Relaxed structures from a DFT study of CHCHC adsorbed on Rh(111) precovered with 4.0 N per nm²

They can include metastable forms and reference structures, such as a clean host or a free molecule. Learned potentials proposed many of the starting structures, and made any amorphous part.

A slab (C3H2N4Rh64), relaxed in rev-vdW-DF2 with the first 32 atoms held:
73
Lattice="10.7803 0 0 -5.3901 9.336 0 0 0 22.5" pbc="T T F"
Rh 0 1.556 6
Rh 2.695 1.556 6
Rh 5.39 1.556 6
Rh 8.085 1.556 6
Rh -1.347 3.89 6
Rh 1.347 3.89 6
Rh 4.043 3.89 6
Rh 6.738 3.89 6
Rh -2.695 6.224 6
Rh 0 6.224 6
Rh 2.695 6.224 6
Rh 5.39 6.224 6
Rh -4.043 8.558 6
Rh -1.348 8.558 6
Rh 1.348 8.558 6
Rh 4.043 8.558 6
Rh 1.347 0.778 8.2
Rh 4.043 0.778 8.2
Rh 6.738 0.778 8.2
Rh 9.433 0.778 8.2
Rh 0 3.112 8.2
Rh 2.695 3.112 8.2
Rh 5.39 3.112 8.2
Rh 8.085 3.112 8.2
Rh -1.347 5.446 8.2
Rh 1.347 5.446 8.2
Rh 4.043 5.446 8.2
Rh 6.738 5.446 8.2
Rh -2.695 7.78 8.2
Rh 0 7.78 8.2
Rh 2.695 7.78 8.2
Rh 5.39 7.78 8.2
Rh 2.703 0.003 10.329
Rh 8.077 4.664 10.324
Rh 4.046 7.002 10.314
Rh 5.38 0.001 10.361
Rh 1.35 2.326 10.378
Rh 4.039 2.329 10.377
Rh 6.737 2.345 10.365
Rh 9.424 2.334 10.355
Rh -0.004 4.666 10.388
Rh 2.705 4.671 10.38
Rh 5.373 4.676 10.392
Rh -4.035 6.992 10.391
Rh -1.347 6.98 10.392
Rh 1.347 7.002 10.364
Rh -5.375 9.333 10.365
Rh 2.692 9.321 10.36
Rh -0.082 1.562 12.536
Rh 2.715 1.555 12.62
Rh -1.359 3.834 12.601
Rh 1.3 3.798 12.633
Rh 6.664 3.905 12.626
Rh -2.674 6.213 12.597
Rh 5.374 6.221 12.594
Rh 2.695 6.277 12.639
Rh -4.056 8.549 12.6
Rh -1.332 8.502 12.618
Rh 4.076 8.609 12.603
Rh 8.087 1.514 12.653
Rh 5.429 1.596 12.666
Rh 4.016 3.841 12.681
Rh 0.048 6.264 12.676
Rh 1.291 8.616 12.652
N 8.065 4.647 13.657
N 4.12 7.084 13.697
N -2.691 9.294 13.663
N 6.736 0.801 13.808
C 1.4 5.46 13.848
C 2.853 3.563 14.304
C 1.757 4.385 14.718
H 3.104 2.732 14.979
H 1.153 4.125 15.596

A slab (C3H2N4Rh64), relaxed in rev-vdW-DF2 with the first 32 atoms held:
73
Lattice="10.7803 0 0 -5.3901 9.336 0 0 0 22.5" pbc="T T F"
Rh 0 1.556 6
Rh 2.695 1.556 6
Rh 5.39 1.556 6
Rh 8.085 1.556 6
Rh -1.347 3.89 6
Rh 1.347 3.89 6
Rh 4.043 3.89 6
Rh 6.738 3.89 6
Rh -2.695 6.224 6
Rh 0 6.224 6
Rh 2.695 6.224 6
Rh 5.39 6.224 6
Rh -4.043 8.558 6
Rh -1.348 8.558 6
Rh 1.348 8.558 6
Rh 4.043 8.558 6
Rh 1.347 0.778 8.2
Rh 4.043 0.778 8.2
Rh 6.738 0.778 8.2
Rh 9.433 0.778 8.2
Rh 0 3.112 8.2
Rh 2.695 3.112 8.2
Rh 5.39 3.112 8.2
Rh 8.085 3.112 8.2
Rh -1.347 5.446 8.2
Rh 1.347 5.446 8.2
Rh 4.043 5.446 8.2
Rh 6.738 5.446 8.2
Rh -2.695 7.78 8.2
Rh 0 7.78 8.2
Rh 2.695 7.78 8.2
Rh 5.39 7.78 8.2
Rh 5.392 0.001 10.326
Rh 9.433 2.326 10.334
Rh 5.377 4.656 10.341
Rh 5.382 9.332 10.338
Rh 2.697 0.011 10.38
Rh 8.096 0.012 10.394
Rh 1.333 2.323 10.383
Rh 4.039 2.337 10.387
Rh 6.729 2.333 10.384
Rh -0.003 4.66 10.372
Rh 2.7 4.678 10.369
Rh 8.073 4.661 10.375
Rh -1.335 7.004 10.361
Rh 1.342 7.013 10.359
Rh 4.065 6.99 10.361
Rh 6.739 6.991 10.375
Rh 2.678 1.541 12.518
Rh -2.635 6.246 12.545
Rh 5.373 1.561 12.618
Rh 8.047 1.576 12.608
Rh 1.322 3.799 12.627
Rh -1.388 3.944 12.608
Rh 6.72 3.891 12.609
Rh 5.384 6.226 12.595
Rh 2.651 6.281 12.578
Rh -3.994 8.501 12.609
Rh -1.376 8.511 12.626
Rh 4.01 8.48 12.633
Rh 1.362 8.572 12.622
Rh -0.028 1.517 12.714
Rh -0.021 6.191 12.669
Rh 3.994 3.867 12.79
N 5.371 0.008 13.681
N 9.313 2.425 13.705
N 5.464 4.733 13.729
N 5.41 9.171 13.701
C 1.397 5.5 13.838
C 2.686 3.504 14.293
C 1.665 4.411 14.719
H 2.851 2.621 14.93
H 1.013 4.176 15.57

A slab (C3H2N4Rh64), relaxed in rev-vdW-DF2 with the first 32 atoms held:
73
Lattice="10.7803 0 0 -5.3901 9.336 0 0 0 22.5" pbc="T T F"
Rh 0 1.556 6
Rh 2.695 1.556 6
Rh 5.39 1.556 6
Rh 8.085 1.556 6
Rh -1.347 3.89 6
Rh 1.347 3.89 6
Rh 4.043 3.89 6
Rh 6.738 3.89 6
Rh -2.695 6.224 6
Rh 0 6.224 6
Rh 2.695 6.224 6
Rh 5.39 6.224 6
Rh -4.043 8.558 6
Rh -1.348 8.558 6
Rh 1.348 8.558 6
Rh 4.043 8.558 6
Rh 1.347 0.778 8.2
Rh 4.043 0.778 8.2
Rh 6.738 0.778 8.2
Rh 9.433 0.778 8.2
Rh 0 3.112 8.2
Rh 2.695 3.112 8.2
Rh 5.39 3.112 8.2
Rh 8.085 3.112 8.2
Rh -1.347 5.446 8.2
Rh 1.347 5.446 8.2
Rh 4.043 5.446 8.2
Rh 6.738 5.446 8.2
Rh -2.695 7.78 8.2
Rh 0 7.78 8.2
Rh 2.695 7.78 8.2
Rh 5.39 7.78 8.2
Rh 2.686 0.011 10.332
Rh 1.335 2.33 10.344
Rh 6.738 2.338 10.336
Rh 8.079 4.654 10.346
Rh 4.042 7.002 10.332
Rh 0.012 0 10.388
Rh 5.388 0.01 10.358
Rh 4.031 2.338 10.387
Rh 9.418 2.325 10.359
Rh -0.01 4.671 10.364
Rh 2.7 4.662 10.384
Rh 5.395 4.662 10.402
Rh -1.349 7.003 10.375
Rh 1.346 7.001 10.37
Rh 6.736 6.998 10.402
Rh 2.689 9.326 10.381
Rh -1.331 3.889 12.533
Rh 4.031 3.888 12.524
Rh 1.31 8.536 12.511
Rh 5.357 1.539 12.591
Rh 8.086 1.506 12.638
Rh -0.07 1.574 12.628
Rh 1.323 3.968 12.621
Rh 2.636 6.213 12.632
Rh 5.382 6.221 12.621
Rh -2.717 6.28 12.616
Rh -4.052 8.558 12.611
Rh -1.307 8.574 12.605
Rh 4.04 8.603 12.624
Rh 2.682 1.59 12.724
Rh 0.001 6.242 12.688
Rh 6.724 3.886 12.793
N 6.686 2.171 13.741
N 1.207 2.451 13.712
N 4.014 7.01 13.671
N -2.697 9.251 13.71
C -2.555 4.671 13.802
C -1.071 6.474 14.354
C -2.172 5.678 14.743
H -0.803 7.301 15.026
H -2.764 5.894 15.641

A slab (C3H2N4Rh64), relaxed in rev-vdW-DF2 with the first 32 atoms held:
73
Lattice="10.7803 0 0 -5.3901 9.336 0 0 0 22.5" pbc="T T F"
Rh 0 1.556 6
Rh 2.695 1.556 6
Rh 5.39 1.556 6
Rh 8.085 1.556 6
Rh -1.347 3.89 6
Rh 1.347 3.89 6
Rh 4.043 3.89 6
Rh 6.738 3.89 6
Rh -2.695 6.224 6
Rh 0 6.224 6
Rh 2.695 6.224 6
Rh 5.39 6.224 6
Rh -4.043 8.558 6
Rh -1.348 8.558 6
Rh 1.348 8.558 6
Rh 4.043 8.558 6
Rh 1.347 0.778 8.2
Rh 4.043 0.778 8.2
Rh 6.738 0.778 8.2
Rh 9.433 0.778 8.2
Rh 0 3.112 8.2
Rh 2.695 3.112 8.2
Rh 5.39 3.112 8.2
Rh 8.085 3.112 8.2
Rh -1.347 5.446 8.2
Rh 1.347 5.446 8.2
Rh 4.043 5.446 8.2
Rh 6.738 5.446 8.2
Rh -2.695 7.78 8.2
Rh 0 7.78 8.2
Rh 2.695 7.78 8.2
Rh 5.39 7.78 8.2
Rh 9.431 2.329 10.332
Rh 5.382 4.663 10.339
Rh -1.341 6.991 10.34
Rh 5.383 9.333 10.328
Rh 2.682 0.002 10.372
Rh 8.101 0.007 10.365
Rh 1.328 2.323 10.397
Rh 4.039 2.348 10.374
Rh 6.732 2.35 10.367
Rh -2.693 4.67 10.387
Rh -0.005 4.662 10.401
Rh 2.696 4.677 10.364
Rh -4.037 6.994 10.386
Rh 1.341 7.002 10.358
Rh 4.066 6.984 10.367
Rh -0.005 9.324 10.361
Rh 2.722 1.537 12.537
Rh 5.375 1.5 12.537
Rh 1.357 8.621 12.534
Rh 7.991 1.556 12.621
Rh 1.329 3.804 12.625
Rh -1.385 3.894 12.603
Rh 6.717 3.893 12.604
Rh -2.683 6.233 12.621
Rh 5.375 6.221 12.598
Rh 2.643 6.285 12.573
Rh -4.046 8.539 12.595
Rh 3.983 8.492 12.619
Rh -1.355 8.615 12.62
Rh -0.04 1.525 12.708
Rh 4.003 3.85 12.779
Rh -0.006 6.228 12.807
N 9.279 2.392 13.712
N 5.457 4.722 13.73
N 5.364 9.174 13.706
N -1.448 7.108 13.755
C 1.475 5.473 13.87
C 2.713 3.445 14.282
C 1.713 4.362 14.729
H 2.88 2.558 14.914
H 1.062 4.134 15.582
